Relaxed structures: P63/mmc Ti(10-11) on F-43m ZnSe(110)

6 cells of Ti(10-11) on 4 of ZnSe(110), with [1-10-1] along [1-1-2]; the film is strained by +0.7% and −3.7% in the plane and +1.9% along its normal. The learned potential PET-MAD placed the film on the substrate, for up to three pairs of terminations. DFT then relaxed up to 6 Å on each side of the interface, with the rest of the substrate held and the rest of the film rigid, and the same atoms of each slab alone.

The strained slab of P63/mmc Ti(10-11) alone (Ti72), relaxed in r2SCAN+rVV10:
72
Lattice="3.9914 5.6447 0 -11.9743 5.6447 0 0 0 25.6" pbc="T T F"
Ti 0.367 1.11 7.065
Ti -5.621 3.933 7.065
Ti -0.296 3.932 7.068
Ti -6.284 6.754 7.067
Ti -0.963 6.755 7.067
Ti -6.95 9.578 7.067
Ti -3.663 5.869 7.447
Ti 1.658 5.868 7.45
Ti -9.65 8.692 7.445
Ti -4.329 8.691 7.449
Ti -2.999 3.046 7.451
Ti -8.986 5.869 7.45
Ti -1.047 2.229 9.215
Ti -7.034 5.052 9.214
Ti -1.713 5.052 9.214
Ti -7.7 7.875 9.214
Ti -2.377 7.874 9.213
Ti -8.364 10.697 9.213
Ti -4.383 4.175 9.582
Ti 0.94 4.174 9.582
Ti -10.37 6.998 9.582
Ti -5.047 6.997 9.582
Ti 0.274 6.996 9.583
Ti -5.713 9.819 9.583
Ti -2.552 3.247 11.507
Ti -8.539 6.069 11.507
Ti -3.217 6.068 11.508
Ti 2.105 6.068 11.508
Ti -9.204 8.89 11.508
Ti -3.882 8.891 11.508
Ti 0.114 2.436 11.836
Ti -5.873 5.258 11.836
Ti -0.551 5.258 11.836
Ti -6.538 8.081 11.836
Ti -1.217 8.081 11.836
Ti -7.204 10.903 11.836
Ti -4.036 4.318 13.767
Ti 1.286 4.318 13.767
Ti -10.023 7.14 13.767
Ti -4.701 7.14 13.767
Ti 0.621 7.14 13.767
Ti -5.366 9.963 13.767
Ti -0.703 0.7 14.089
Ti -6.69 3.522 14.089
Ti -1.368 3.522 14.089
Ti -7.356 6.345 14.089
Ti -2.034 6.345 14.089
Ti -8.021 9.167 14.089
Ti -4.831 2.592 16.007
Ti 0.49 2.592 16.007
Ti -10.819 5.414 16.007
Ti -5.497 5.414 16.007
Ti -0.175 5.414 16.007
Ti -6.162 8.237 16.007
Ti -2.177 1.768 16.416
Ti -8.164 4.59 16.416
Ti -2.842 4.59 16.416
Ti 2.48 4.59 16.416
Ti -8.829 7.412 16.416
Ti -3.507 7.412 16.416
Ti -0.248 0.89 18.134
Ti -6.235 3.712 18.134
Ti -0.913 3.712 18.134
Ti -6.9 6.535 18.134
Ti -1.578 6.534 18.134
Ti -7.565 9.357 18.134
Ti -3.585 2.918 18.489
Ti 1.737 2.918 18.489
Ti -9.572 5.74 18.489
Ti -4.25 5.74 18.489
Ti 1.072 5.74 18.489
Ti -4.915 8.563 18.489
